Relaxed structures: Zr8Fe3Pt

In Zr8Fe3Pt, a fraction x of the Fe atoms was replaced by Cr. Every composition used one cell of 12 atoms with 3 of these sites, and the atoms and the lattice relaxed.

Zr8Fe3Pt (C222), relaxed in PBEsol (VASP):
{"group": "C222", "cell": {"a": 5.603, "b": 8.943, "c": 8.87}, "sites": [["Fe", "2a", 0, 0, 0], ["Fe", "2b", 0, 0.5, 0], ["Fe", "2c", 0, 0.5, 0.5], ["Pt", "2d", 0, 0, 0.5], ["Zr", "4k", 0.25, 0.25, 0.5782], ["Zr", "4k", 0.25, 0.25, 0.9264], ["Zr", "8l", 0.2453, 0.4256, 0.2384]]}
